Relaxed structures from a DFT study of an adlayer of Me-amd on Al/Rh-terminated RhAl(110)

They can include metastable forms and reference structures, such as a clean host or a free molecule. Learned potentials proposed many of the starting structures, and made any amorphous part.

A slab (Al32C4H9N2Rh32), relaxed in rev-vdW-DF2 with the first 32 atoms held:
79
Lattice="10.3569 0 0 -3.4523 9.7646 0 0 0 27.5" pbc="T T F"
Rh 0.863 1.221 6
Al 3.452 1.221 6
Rh 6.042 1.221 6
Al 8.631 1.221 6
Al 0 3.662 6
Rh 2.589 3.662 6
Al 5.178 3.662 6
Rh 7.768 3.662 6
Rh -0.863 6.103 6
Al 1.726 6.103 6
Rh 4.315 6.103 6
Al 6.905 6.103 6
Al -1.726 8.544 6
Rh 0.863 8.544 6
Al 3.452 8.544 6
Rh 6.042 8.544 6
Al 0 0 8.114
Rh 2.589 0 8.114
Al 5.178 0 8.114
Rh 7.768 0 8.114
Rh -0.863 2.441 8.114
Al 1.726 2.441 8.114
Rh 4.315 2.441 8.114
Al 6.905 2.441 8.114
Al -1.726 4.882 8.114
Rh 0.863 4.882 8.114
Al 3.452 4.882 8.114
Rh 6.042 4.882 8.114
Rh -2.589 7.324 8.114
Al 0 7.324 8.114
Rh 2.589 7.324 8.114
Al 5.179 7.324 8.114
Rh 0.865 1.23 10.203
Al 3.451 1.23 10.228
Rh 6.049 1.22 10.169
Al 8.629 1.225 10.238
Rh 2.576 3.667 10.244
Al 5.181 3.669 10.238
Rh 7.763 3.668 10.187
Rh -0.85 6.084 10.197
Al 1.728 6.094 10.242
Rh 4.302 6.102 10.201
Al 6.897 6.098 10.246
Al -1.739 8.534 10.226
Rh 0.861 8.545 10.171
Rh 6.038 8.545 10.18
Al 3.464 8.562 10.226
Al 0.005 3.667 10.281
Rh 4.337 2.443 12.211
Rh 9.463 2.431 12.246
Rh 7.746 7.319 12.245
Rh 2.583 7.387 12.203
Rh -0.873 9.747 12.211
Rh 7.767 0.018 12.252
Rh 6.02 4.891 12.265
Rh 0.829 4.986 12.321
Al 5.185 0.037 12.391
Al 5.176 7.335 12.431
Al -0.053 7.356 12.37
Al 6.878 9.748 12.405
Al 1.696 2.432 12.521
Al 6.892 2.451 12.454
Al 3.453 4.864 12.531
Al 8.607 4.881 12.45
N 2.141 4.895 14.235
H 2.361 7.008 14.265
N 1.941 2.599 14.467
H 2.038 0.512 14.565
C 2.12 3.776 15.026
C 2.198 6.17 14.976
C 2.071 1.374 15.257
H 1.248 6.378 15.497
H 3.037 6.208 15.691
H 3.031 1.322 15.793
H 1.235 1.26 15.967
C 2.372 3.91 16.503
H 3.413 4.231 16.68
H 1.717 4.673 16.944
H 2.208 2.968 17.03

A slab (Al32C4H9N2Rh32), relaxed in rev-vdW-DF2 with the first 32 atoms held:
79
Lattice="10.3569 0 0 -3.4523 9.7646 0 0 0 27.5" pbc="T T F"
Rh 0.863 1.221 6
Al 3.452 1.221 6
Rh 6.042 1.221 6
Al 8.631 1.221 6
Al 0 3.662 6
Rh 2.589 3.662 6
Al 5.178 3.662 6
Rh 7.768 3.662 6
Rh -0.863 6.103 6
Al 1.726 6.103 6
Rh 4.315 6.103 6
Al 6.905 6.103 6
Al -1.726 8.544 6
Rh 0.863 8.544 6
Al 3.452 8.544 6
Rh 6.042 8.544 6
Al 0 0 8.114
Rh 2.589 0 8.114
Al 5.178 0 8.114
Rh 7.768 0 8.114
Rh -0.863 2.441 8.114
Al 1.726 2.441 8.114
Rh 4.315 2.441 8.114
Al 6.905 2.441 8.114
Al -1.726 4.882 8.114
Rh 0.863 4.882 8.114
Al 3.452 4.882 8.114
Rh 6.042 4.882 8.114
Rh -2.589 7.324 8.114
Al 0 7.324 8.114
Rh 2.589 7.324 8.114
Al 5.179 7.324 8.114
Rh 0.867 1.22 10.18
Al 3.441 1.203 10.226
Rh 6.044 1.219 10.171
Al 8.644 1.23 10.226
Al 0.008 3.666 10.246
Rh 2.603 3.663 10.201
Al 5.177 3.67 10.242
Rh 7.755 3.68 10.196
Rh -0.858 6.096 10.187
Al 1.724 6.096 10.238
Rh 4.329 6.097 10.244
Al -1.724 8.539 10.238
Rh 0.855 8.545 10.169
Al 3.453 8.535 10.228
Rh 6.04 8.534 10.203
Al 6.9 6.098 10.28
Rh 7.778 0.017 12.211
Rh -0.841 2.446 12.244
Rh 4.321 2.379 12.202
Rh -2.558 7.333 12.246
Rh 2.568 7.322 12.211
Rh 6.077 4.777 12.32
Rh 0.887 4.874 12.265
Rh -0.862 9.746 12.252
Al 0.027 0.016 12.404
Al 1.729 2.43 12.43
Al 6.958 2.408 12.37
Al -1.7 4.883 12.449
Al 1.72 9.728 12.392
Al 3.455 4.905 12.534
Al 0.013 7.314 12.454
Al 5.206 7.333 12.522
N 4.77 4.867 14.237
H 4.516 2.759 14.265
N 4.989 7.162 14.47
H 4.881 9.246 14.573
C 4.708 3.591 14.976
C 4.818 5.984 15.03
C 4.878 8.384 15.265
H 5.665 3.365 15.476
H 3.883 3.565 15.706
H 3.937 8.429 15.835
H 5.737 8.505 15.946
C 4.616 5.848 16.514
H 3.575 5.555 16.731
H 5.266 5.066 16.928
H 4.826 6.783 17.038

A slab (Al32C4H9N2Rh32), relaxed in rev-vdW-DF2 with the first 32 atoms held:
79
Lattice="10.3569 0 0 -3.4523 9.7646 0 0 0 27.5" pbc="T T F"
Rh 0.863 1.221 6
Al 3.452 1.221 6
Rh 6.042 1.221 6
Al 8.631 1.221 6
Al 0 3.662 6
Rh 2.589 3.662 6
Al 5.178 3.662 6
Rh 7.768 3.662 6
Rh -0.863 6.103 6
Al 1.726 6.103 6
Rh 4.315 6.103 6
Al 6.905 6.103 6
Al -1.726 8.544 6
Rh 0.863 8.544 6
Al 3.452 8.544 6
Rh 6.042 8.544 6
Al 0 0 8.114
Rh 2.589 0 8.114
Al 5.178 0 8.114
Rh 7.768 0 8.114
Rh -0.863 2.441 8.114
Al 1.726 2.441 8.114
Rh 4.315 2.441 8.114
Al 6.905 2.441 8.114
Al -1.726 4.882 8.114
Rh 0.863 4.882 8.114
Al 3.452 4.882 8.114
Rh 6.042 4.882 8.114
Rh -2.589 7.324 8.114
Al 0 7.324 8.114
Rh 2.589 7.324 8.114
Al 5.179 7.324 8.114
Rh 0.869 1.223 10.179
Al 3.45 1.213 10.241
Rh 6.041 1.219 10.176
Al 8.641 1.228 10.228
Al 0 3.664 10.242
Rh 2.592 3.657 10.185
Rh 7.74 3.686 10.192
Rh -0.862 6.101 10.184
Al 1.725 6.099 10.237
Rh 4.342 6.092 10.215
Al -1.721 8.549 10.243
Rh 0.862 8.546 10.178
Al 3.455 8.533 10.239
Rh 6.036 8.533 10.214
Al 5.176 3.663 10.265
Al 6.899 6.108 10.281
Rh 7.774 0.011 12.225
Rh -0.853 2.45 12.238
Rh 4.309 2.408 12.246
Rh -2.544 7.335 12.245
Rh 2.583 7.31 12.224
Rh 2.601 0.003 12.258
Rh 0.865 4.876 12.255
Al 0.03 0.027 12.384
Al 6.934 2.419 12.353
Rh 6.07 4.847 12.382
Al -1.7 4.876 12.417
Al 3.434 4.87 12.38
Al 0.018 7.327 12.445
Al 1.723 9.741 12.415
Al 1.724 2.434 12.462
Al 5.179 7.3 12.606
N 5.84 4.979 14.507
N 5.352 7.241 14.526
H 4.755 9.244 14.546
H 5.294 2.966 14.712
H 6.961 3.324 15.223
C 5.925 3.711 15.228
C 5.615 6.097 15.185
C 5.046 8.457 15.273
H 5.915 8.845 15.833
H 4.192 8.329 15.958
H 5.573 3.771 16.267
C 5.647 6.111 16.697
H 6.419 5.436 17.084
H 4.677 5.8 17.118
H 5.863 7.116 17.071

A slab (Al32C4H9N2Rh32), relaxed in rev-vdW-DF2 with the first 32 atoms held:
79
Lattice="10.3569 0 0 -3.4523 9.7646 0 0 0 27.5" pbc="T T F"
Rh 0.863 1.221 6
Al 3.452 1.221 6
Rh 6.042 1.221 6
Al 8.631 1.221 6
Al 0 3.662 6
Rh 2.589 3.662 6
Al 5.178 3.662 6
Rh 7.768 3.662 6
Rh -0.863 6.103 6
Al 1.726 6.103 6
Rh 4.315 6.103 6
Al 6.905 6.103 6
Al -1.726 8.544 6
Rh 0.863 8.544 6
Al 3.452 8.544 6
Rh 6.042 8.544 6
Al 0 0 8.114
Rh 2.589 0 8.114
Al 5.178 0 8.114
Rh 7.768 0 8.114
Rh -0.863 2.441 8.114
Al 1.726 2.441 8.114
Rh 4.315 2.441 8.114
Al 6.905 2.441 8.114
Al -1.726 4.882 8.114
Rh 0.863 4.882 8.114
Al 3.452 4.882 8.114
Rh 6.042 4.882 8.114
Rh -2.589 7.324 8.114
Al 0 7.324 8.114
Rh 2.589 7.324 8.114
Al 5.179 7.324 8.114
Rh 0.882 1.199 10.215
Rh 6.043 1.221 10.177
Al 8.642 1.222 10.239
Al 0.004 3.664 10.236
Rh 2.595 3.66 10.185
Al 5.185 3.666 10.241
Rh 7.766 3.662 10.178
Rh -0.861 6.103 10.184
Al 1.724 6.103 10.242
Rh 4.316 6.096 10.179
Al 6.902 6.097 10.243
Al 3.449 8.532 10.228
Rh 0.831 8.562 10.192
Rh 6.05 8.553 10.214
Al 3.45 1.223 10.265
Al -1.733 8.547 10.281
Rh -0.852 2.452 12.223
Rh 4.344 2.459 12.246
Rh 2.584 7.311 12.238
Rh 7.771 7.277 12.245
Rh 4.307 9.755 12.225
Rh 0.87 4.882 12.254
Rh 6.043 4.87 12.258
Al 1.731 2.463 12.379
Al 6.926 2.452 12.414
Al 8.633 4.864 12.445
Al 0.014 7.301 12.417
Al 5.163 7.286 12.384
Rh -0.821 9.749 12.382
Al 1.756 9.745 12.353
Al 3.459 4.887 12.461
Al 0.022 0.008 12.605
N 2.43 0.157 14.508
H 4.952 9.523 14.542
N -3.318 9.633 14.526
H 4.139 1.353 14.72
C 1.3 0.002 15.185
C 3.654 0.499 15.227
H 0.918 9.421 15.208
C 5.788 9.522 15.271
H 5.714 8.58 15.842
H 9.072 0.614 15.944
H 3.484 0.795 16.271
C -2.155 9.739 16.698
H 1.283 0.995 17.113
H -3.039 9.217 17.075
H -1.27 9.225 17.088

A slab (Al32C8H18N4Rh32), relaxed in rev-vdW-DF2 with the first 32 atoms held:
94
Lattice="10.3569 0 0 -3.4523 9.7646 0 0 0 27.5" pbc="T T F"
Rh 0.863 1.221 6
Al 3.452 1.221 6
Rh 6.042 1.221 6
Al 8.631 1.221 6
Al 0 3.662 6
Rh 2.589 3.662 6
Al 5.178 3.662 6
Rh 7.768 3.662 6
Rh -0.863 6.103 6
Al 1.726 6.103 6
Rh 4.315 6.103 6
Al 6.905 6.103 6
Al -1.726 8.544 6
Rh 0.863 8.544 6
Al 3.452 8.544 6
Rh 6.042 8.544 6
Al 0 0 8.114
Rh 2.589 0 8.114
Al 5.178 0 8.114
Rh 7.768 0 8.114
Rh -0.863 2.441 8.114
Al 1.726 2.441 8.114
Rh 4.315 2.441 8.114
Al 6.905 2.441 8.114
Al -1.726 4.882 8.114
Rh 0.863 4.882 8.114
Al 3.452 4.882 8.114
Rh 6.042 4.882 8.114
Rh -2.589 7.324 8.114
Al 0 7.324 8.114
Rh 2.589 7.324 8.114
Al 5.179 7.324 8.114
Rh 0.895 1.204 10.227
Rh 6.023 1.236 10.184
Al 8.639 1.209 10.22
Rh 2.599 3.65 10.241
Al 0.009 3.655 10.229
Al 5.175 3.661 10.236
Rh 7.772 3.659 10.172
Rh -0.888 6.117 10.184
Al 1.726 6.103 10.226
Rh 4.319 6.077 10.178
Al 6.922 6.119 10.235
Al 3.45 8.534 10.221
Rh 6.067 8.544 10.206
Rh 0.85 8.556 10.182
Al 3.46 1.236 10.291
Al -1.726 8.552 10.274
Rh 9.503 2.4 12.213
Rh 0.866 4.893 12.208
Rh 6.109 4.89 12.206
Rh 2.604 7.294 12.24
Rh 4.336 9.73 12.211
Rh 4.442 2.456 12.319
Rh -2.523 7.307 12.315
Al 5.155 7.28 12.292
Rh -0.79 9.719 12.343
Al 6.976 2.391 12.37
Al -1.685 4.86 12.401
Al 0.063 7.284 12.391
Al 1.793 9.738 12.367
Al 1.732 2.417 12.531
Al 3.434 4.876 12.515
Al 6.91 9.739 12.567
N 3.916 3.685 14.242
H 5.854 4.551 14.261
N -3.099 8.775 14.318
N 1.806 2.76 14.484
H 5.18 8.561 14.529
N -0.915 9.559 14.469
H -0.167 2.088 14.608
H 4.216 0.972 14.832
C 2.85 3.343 15.032
C 5.095 4.172 14.979
C -1.936 8.952 15.025
C 6.091 8.404 15.131
C 3.696 0.12 15.292
C 0.606 2.508 15.278
H 0.963 9.043 15.329
H 6.107 7.346 15.447
H 5.583 3.359 15.548
H 0.188 3.432 15.71
H 4.858 5.011 15.657
H 5.992 9.049 16.022
H 0.798 1.776 16.082
H 3.421 0.398 16.324
C -1.849 8.422 16.439
C 2.863 3.721 16.49
H -2.462 7.52 16.547
H 2.837 4.82 16.586
H -0.815 8.164 16.695
H 2.003 3.311 17.025
H 3.78 3.372 16.984
H -2.21 9.156 17.179

A slab (Al32C8H18N4Rh32), relaxed in rev-vdW-DF2 with the first 32 atoms held:
94
Lattice="10.3569 0 0 -3.4523 9.7646 0 0 0 27.5" pbc="T T F"
Rh 0.863 1.221 6
Al 3.452 1.221 6
Rh 6.042 1.221 6
Al 8.631 1.221 6
Al 0 3.662 6
Rh 2.589 3.662 6
Al 5.178 3.662 6
Rh 7.768 3.662 6
Rh -0.863 6.103 6
Al 1.726 6.103 6
Rh 4.315 6.103 6
Al 6.905 6.103 6
Al -1.726 8.544 6
Rh 0.863 8.544 6
Al 3.452 8.544 6
Rh 6.042 8.544 6
Al 0 0 8.114
Rh 2.589 0 8.114
Al 5.178 0 8.114
Rh 7.768 0 8.114
Rh -0.863 2.441 8.114
Al 1.726 2.441 8.114
Rh 4.315 2.441 8.114
Al 6.905 2.441 8.114
Al -1.726 4.882 8.114
Rh 0.863 4.882 8.114
Al 3.452 4.882 8.114
Rh 6.042 4.882 8.114
Rh -2.589 7.324 8.114
Al 0 7.324 8.114
Rh 2.589 7.324 8.114
Al 5.179 7.324 8.114
Rh 0.891 1.205 10.237
Rh 6.019 1.232 10.185
Al 8.637 1.204 10.218
Al 0.014 3.659 10.223
Rh 2.598 3.65 10.243
Al 5.172 3.659 10.236
Rh 7.771 3.658 10.166
Rh -0.868 6.11 10.165
Al 1.731 6.109 10.225
Rh 4.322 6.083 10.186
Al 6.915 6.113 10.216
Al 3.449 8.53 10.223
Rh 6.059 8.549 10.209
Rh 0.842 8.56 10.189
Al 3.451 1.228 10.302
Al -1.727 8.553 10.271
Rh 9.489 2.417 12.197
Rh 0.865 4.912 12.205
Rh 6.109 4.88 12.203
Rh -2.563 7.277 12.244
Rh 2.602 7.301 12.244
Rh 4.321 9.731 12.214
Rh 4.428 2.453 12.322
Al 6.962 2.393 12.354
Al -1.688 4.869 12.374
Al 0.042 7.295 12.402
Al 5.167 7.287 12.356
Rh -0.81 9.711 12.379
Al 1.775 9.737 12.376
Al 1.736 2.419 12.509
Al 3.45 4.892 12.5
Al -3.438 9.745 12.602
N 3.908 3.67 14.234
H 5.88 4.448 14.273
N 1.744 2.876 14.436
H -0.289 2.389 14.502
N -3.267 9.334 14.507
N -0.968 9.64 14.516
H 5.004 9.348 14.61
H 4.297 0.867 14.807
C 2.807 3.411 15.002
C 5.092 4.126 14.985
C 0.49 2.784 15.184
C -2.086 9.344 15.159
C 3.697 0.087 15.299
H 0.868 8.938 15.342
C 5.864 9.161 15.279
H 0.145 3.768 15.54
H 5.527 3.308 15.587
H 4.88 4.995 15.631
H 5.743 8.135 15.675
H 0.57 2.088 16.035
H 9.242 0.114 16.116
H 3.494 0.427 16.328
C 2.792 3.841 16.444
H 2.786 4.943 16.5
C -2.055 8.99 16.632
H -2.888 8.326 16.885
H -1.121 8.479 16.892
H 1.91 3.469 16.972
H 3.689 3.491 16.973
H 1.312 0.118 17.275

A slab (Al32C8H18N4Rh32), relaxed in rev-vdW-DF2 with the first 32 atoms held:
94
Lattice="10.3569 0 0 -3.4523 9.7646 0 0 0 27.5" pbc="T T F"
Rh 0.863 1.221 6
Al 3.452 1.221 6
Rh 6.042 1.221 6
Al 8.631 1.221 6
Al 0 3.662 6
Rh 2.589 3.662 6
Al 5.178 3.662 6
Rh 7.768 3.662 6
Rh -0.863 6.103 6
Al 1.726 6.103 6
Rh 4.315 6.103 6
Al 6.905 6.103 6
Al -1.726 8.544 6
Rh 0.863 8.544 6
Al 3.452 8.544 6
Rh 6.042 8.544 6
Al 0 0 8.114
Rh 2.589 0 8.114
Al 5.178 0 8.114
Rh 7.768 0 8.114
Rh -0.863 2.441 8.114
Al 1.726 2.441 8.114
Rh 4.315 2.441 8.114
Al 6.905 2.441 8.114
Al -1.726 4.882 8.114
Rh 0.863 4.882 8.114
Al 3.452 4.882 8.114
Rh 6.042 4.882 8.114
Rh -2.589 7.324 8.114
Al 0 7.324 8.114
Rh 2.589 7.324 8.114
Al 5.179 7.324 8.114
Rh 0.837 1.222 10.205
Al 3.452 1.221 10.206
Rh 6.068 1.219 10.205
Al -0.015 3.66 10.226
Rh 2.587 3.665 10.168
Al 5.188 3.672 10.232
Rh 7.764 3.657 10.239
Rh -0.855 6.084 10.186
Al 1.726 6.103 10.201
Rh 4.307 6.122 10.186
Al 6.904 6.103 10.234
Al -1.736 8.534 10.232
Rh 0.865 8.541 10.168
Al 3.467 8.546 10.226
Rh 6.045 8.549 10.239
Al 8.631 1.221 10.308
Rh 4.304 2.443 12.208
Rh 0.908 4.89 12.199
Rh 6.026 4.916 12.233
Rh -2.574 7.29 12.233
Rh 2.545 7.316 12.199
Rh -0.852 9.763 12.208
Al 5.132 0.024 12.339
Al 1.772 2.417 12.339
Rh -0.771 2.47 12.294
Rh 4.223 9.736 12.294
Al 3.482 4.887 12.383
Al -0.03 7.32 12.384
Al 8.584 4.872 12.543
Al 5.225 7.335 12.544
Al 0.019 0.009 12.582
Al 6.886 2.433 12.582
H 0.643 4.621 14.245
H 2.814 7.579 14.246
N -1.243 3.643 14.268
N 4.695 8.566 14.268
N 7.047 2.634 14.544
N 6.761 9.576 14.544
H 1.822 0.492 14.702
H 5.082 1.954 14.7
C -0.056 4.154 14.973
C 3.508 8.055 14.973
C 8.108 3.202 15.08
C 5.699 9.011 15.081
C 1.017 0.137 15.368
C 5.884 2.314 15.366
H 0.508 3.344 15.469
H 2.94 8.866 15.462
H -0.303 4.942 15.706
H 3.755 7.272 15.713
H 5.49 3.196 15.897
H -2.044 9.022 15.907
H 0.796 0.941 16.093
H 6.103 1.515 16.097
C 8.197 3.443 16.564
C 5.606 8.779 16.567
H 8.113 4.524 16.775
H 5.691 7.701 16.785
H 9.165 3.112 16.963
H 4.636 9.113 16.96
H 7.402 2.928 17.109
H 6.398 9.301 17.11

A slab (Al32C12H27N6Rh32), relaxed in rev-vdW-DF2 with the first 32 atoms held:
109
Lattice="10.3569 0 0 -3.4523 9.7646 0 0 0 27.5" pbc="T T F"
Rh 0.863 1.221 6
Al 3.452 1.221 6
Rh 6.042 1.221 6
Al 8.631 1.221 6
Al 0 3.662 6
Rh 2.589 3.662 6
Al 5.178 3.662 6
Rh 7.768 3.662 6
Rh -0.863 6.103 6
Al 1.726 6.103 6
Rh 4.315 6.103 6
Al 6.905 6.103 6
Al -1.726 8.544 6
Rh 0.863 8.544 6
Al 3.452 8.544 6
Rh 6.042 8.544 6
Al 0 0 8.114
Rh 2.589 0 8.114
Al 5.178 0 8.114
Rh 7.768 0 8.114
Rh -0.863 2.441 8.114
Al 1.726 2.441 8.114
Rh 4.315 2.441 8.114
Al 6.905 2.441 8.114
Al -1.726 4.882 8.114
Rh 0.863 4.882 8.114
Al 3.452 4.882 8.114
Rh 6.042 4.882 8.114
Rh -2.589 7.324 8.114
Al 0 7.324 8.114
Rh 2.589 7.324 8.114
Al 5.179 7.324 8.114
Rh 0.909 1.192 10.216
Rh 6.036 1.24 10.196
Al 8.633 1.215 10.214
Al 0.004 3.655 10.216
Rh 2.597 3.651 10.241
Al 5.179 3.656 10.22
Rh 7.775 3.653 10.233
Rh -0.875 6.102 10.178
Al 1.718 6.106 10.224
Rh 4.303 6.094 10.165
Al 6.919 6.104 10.198
Al 3.442 8.539 10.206
Al -1.721 8.554 10.249
Rh 0.84 8.564 10.185
Rh 6.059 8.552 10.191
Al 3.466 1.235 10.296
Rh -0.814 2.375 12.17
Rh 0.828 4.897 12.198
Rh 6.065 4.904 12.155
Rh -2.559 7.287 12.204
Rh 2.594 7.315 12.233
Rh 4.324 9.731 12.191
Rh 4.452 2.47 12.297
Al 5.147 7.301 12.289
Al 3.412 4.909 12.45
Al 0.045 7.29 12.364
Rh -0.804 9.715 12.366
Al 1.781 9.758 12.351
Al 1.761 2.413 12.487
Al 8.628 4.83 12.64
Al 6.922 9.709 12.593
Al 7.009 2.428 12.683
N 3.831 3.91 14.221
H 5.735 4.83 14.255
N 1.768 2.885 14.421
H -0.2 2.19 14.51
N -3.214 9.144 14.491
N -0.963 9.683 14.499
N 8.375 4.703 14.611
H 5.079 8.853 14.617
H 4.17 1.118 14.733
N 7.365 2.599 14.653
H -1.488 6.728 14.656
H 6.558 0.679 14.813
C 2.756 3.555 14.981
C 4.909 4.587 14.955
C 0.548 2.651 15.184
C -2.046 9.305 15.152
C 3.669 0.295 15.263
C 7.912 3.645 15.288
C 5.967 8.77 15.267
H 0.939 9.221 15.325
H 4.575 5.54 15.405
C -1.596 5.892 15.366
C 6.883 1.494 15.476
H 0.119 3.589 15.561
H 6.009 7.725 15.63
H 5.334 3.939 15.738
H -0.625 5.78 15.888
H 0.716 1.959 16.028
H 7.662 1.08 16.135
H 6.024 1.79 16.109
H 7.993 6.184 16.102
H 5.805 9.435 16.134
H 3.44 0.642 16.285
C 2.667 4.033 16.407
H 2.49 5.125 16.408
C -1.976 9.033 16.643
C 8.004 3.603 16.799
H -1.009 8.588 16.913
H 1.854 3.552 16.956
H 3.605 3.857 16.95
H -2.767 8.345 16.959
H 8.474 2.663 17.122
H 1.361 0.192 17.235
H 8.588 4.431 17.209
H 7.003 3.626 17.262

A slab (Al32C12H27N6Rh32), relaxed in rev-vdW-DF2 with the first 32 atoms held:
109
Lattice="10.3569 0 0 -3.4523 9.7646 0 0 0 27.5" pbc="T T F"
Rh 0.863 1.221 6
Al 3.452 1.221 6
Rh 6.042 1.221 6
Al 8.631 1.221 6
Al 0 3.662 6
Rh 2.589 3.662 6
Al 5.178 3.662 6
Rh 7.768 3.662 6
Rh -0.863 6.103 6
Al 1.726 6.103 6
Rh 4.315 6.103 6
Al 6.905 6.103 6
Al -1.726 8.544 6
Rh 0.863 8.544 6
Al 3.452 8.544 6
Rh 6.042 8.544 6
Al 0 0 8.114
Rh 2.589 0 8.114
Al 5.178 0 8.114
Rh 7.768 0 8.114
Rh -0.863 2.441 8.114
Al 1.726 2.441 8.114
Rh 4.315 2.441 8.114
Al 6.905 2.441 8.114
Al -1.726 4.882 8.114
Rh 0.863 4.882 8.114
Al 3.452 4.882 8.114
Rh 6.042 4.882 8.114
Rh -2.589 7.324 8.114
Al 0 7.324 8.114
Rh 2.589 7.324 8.114
Al 5.179 7.324 8.114
Rh 0.909 1.192 10.216
Rh 6.036 1.24 10.196
Al 8.633 1.215 10.214
Al 0.004 3.655 10.216
Rh 2.597 3.65 10.24
Al 5.179 3.656 10.219
Rh 7.775 3.653 10.233
Rh -0.876 6.102 10.178
Al 1.718 6.106 10.223
Rh 4.303 6.094 10.165
Al 6.919 6.104 10.198
Al 3.442 8.539 10.206
Al -1.721 8.555 10.248
Rh 0.84 8.564 10.185
Rh 6.059 8.552 10.191
Al 3.466 1.235 10.296
Rh -0.813 2.375 12.171
Rh 0.829 4.897 12.197
Rh 6.065 4.905 12.155
Rh -2.559 7.288 12.204
Rh 2.594 7.315 12.233
Rh 4.323 9.731 12.191
Rh 4.452 2.471 12.296
Al 5.146 7.301 12.288
Al 3.412 4.909 12.449
Al 0.045 7.291 12.364
Rh -0.805 9.715 12.366
Al 1.78 9.758 12.351
Al 1.762 2.414 12.488
Al 8.629 4.831 12.636
Al 6.921 9.709 12.592
Al 7.009 2.429 12.681
N 3.835 3.911 14.221
H 5.739 4.831 14.253
N 1.774 2.884 14.423
H -0.193 2.186 14.514
N -3.217 9.139 14.488
N -0.967 9.681 14.498
N 8.381 4.702 14.608
H 5.076 8.845 14.613
H 4.168 1.114 14.733
N 7.369 2.599 14.651
H -1.504 6.732 14.655
H 6.541 0.689 14.811
C 2.76 3.557 14.981
C 4.913 4.588 14.954
C 0.554 2.649 15.186
C -2.049 9.3 15.15
C 3.665 0.292 15.263
C 7.92 3.643 15.286
C 5.964 8.762 15.263
H 0.933 9.217 15.326
H 4.579 5.542 15.403
C -1.593 5.891 15.363
C 6.882 1.497 15.474
H 0.124 3.588 15.56
H 6.007 7.716 15.624
H 5.34 3.942 15.737
H -0.613 5.788 15.87
H 0.723 1.961 16.032
H 7.662 1.069 16.124
H 6.033 1.8 16.117
H 8.004 6.17 16.112
H 5.802 9.424 16.132
H 3.436 0.64 16.286
C 2.671 4.04 16.405
H 2.498 5.132 16.403
C -1.979 9.024 16.64
C 8.018 3.607 16.796
H 3.608 3.862 16.949
H -1.012 8.581 16.908
H 1.855 3.564 16.955
H -2.769 8.335 16.954
H 8.419 2.639 17.129
H 1.356 0.182 17.235
H 8.664 4.395 17.192
H 7.024 3.712 17.265

A slab (Al32C12H27N6Rh32), relaxed in rev-vdW-DF2 with the first 32 atoms held:
109
Lattice="10.3569 0 0 -3.4523 9.7646 0 0 0 27.5" pbc="T T F"
Rh 0.863 1.221 6
Al 3.452 1.221 6
Rh 6.042 1.221 6
Al 8.631 1.221 6
Al 0 3.662 6
Rh 2.589 3.662 6
Al 5.178 3.662 6
Rh 7.768 3.662 6
Rh -0.863 6.103 6
Al 1.726 6.103 6
Rh 4.315 6.103 6
Al 6.905 6.103 6
Al -1.726 8.544 6
Rh 0.863 8.544 6
Al 3.452 8.544 6
Rh 6.042 8.544 6
Al 0 0 8.114
Rh 2.589 0 8.114
Al 5.178 0 8.114
Rh 7.768 0 8.114
Rh -0.863 2.441 8.114
Al 1.726 2.441 8.114
Rh 4.315 2.441 8.114
Al 6.905 2.441 8.114
Al -1.726 4.882 8.114
Rh 0.863 4.882 8.114
Al 3.452 4.882 8.114
Rh 6.042 4.882 8.114
Rh -2.589 7.324 8.114
Al 0 7.324 8.114
Rh 2.589 7.324 8.114
Al 5.179 7.324 8.114
Rh 0.876 1.229 10.165
Al 3.461 1.217 10.223
Rh 6.054 1.222 10.178
Al 8.617 1.219 10.198
Al 0 3.668 10.22
Rh 2.582 3.673 10.241
Al 5.175 3.668 10.216
Rh 7.761 3.67 10.232
Rh -0.857 6.083 10.196
Rh 4.27 6.131 10.216
Al 6.903 6.108 10.214
Al -1.716 8.548 10.206
Rh 0.886 8.524 10.185
Al 3.447 8.533 10.248
Rh 6.025 8.536 10.191
Al 1.713 6.088 10.296
Rh 2.585 0.008 12.233
Rh 7.739 0.035 12.203
Rh 4.351 2.425 12.197
Rh 9.471 2.418 12.155
Rh 5.993 4.947 12.17
Rh -2.596 7.356 12.191
Al 0.032 0.022 12.289
Rh 0.727 4.853 12.296
Al 5.134 0.032 12.364
Al 1.767 2.414 12.45
Al -0.054 7.329 12.351
Rh 2.532 7.373 12.367
Al 3.418 4.91 12.488
Al 6.908 2.492 12.638
Al 5.162 7.378 12.592
Al 8.527 4.894 12.684
N 1.35 3.408 14.222
H -0.552 2.485 14.255
N 3.411 4.436 14.421
H 5.38 5.129 14.508
N 2.694 7.404 14.499
N 4.946 7.938 14.49
N 7.162 2.616 14.61
H 7.011 8.223 14.613
H 6.678 0.589 14.653
N 8.174 4.719 14.654
H 1.012 6.208 14.733
H -1.365 6.633 14.817
C 0.273 2.729 14.955
C 2.425 3.765 14.981
C 4.632 4.669 15.183
C 3.778 7.779 15.152
C 7.625 3.673 15.288
C 1.515 7.029 15.264
H 0.794 7.869 15.328
C 6.124 8.307 15.265
C 6.779 1.425 15.363
H 0.61 1.777 15.405
C -1.696 5.82 15.479
H 5.061 3.731 15.56
H 6.086 9.352 15.63
H -0.154 3.375 15.738
H 5.805 1.532 15.881
H 4.465 5.361 16.027
H 7.545 1.137 16.102
H -0.84 5.518 16.113
H 7.884 6.239 16.138
H 6.285 7.64 16.131
H 1.744 6.679 16.286
H 2.697 2.196 16.408
C 2.515 3.286 16.407
C 3.711 8.05 16.643
C 7.533 3.71 16.799
H 1.576 3.458 16.95
H 2.745 8.495 16.914
H 3.326 3.771 16.957
H 4.503 8.736 16.959
H 7.094 4.662 17.129
H 6.922 2.898 17.203
H 3.826 7.125 17.234
H 8.532 3.649 17.263
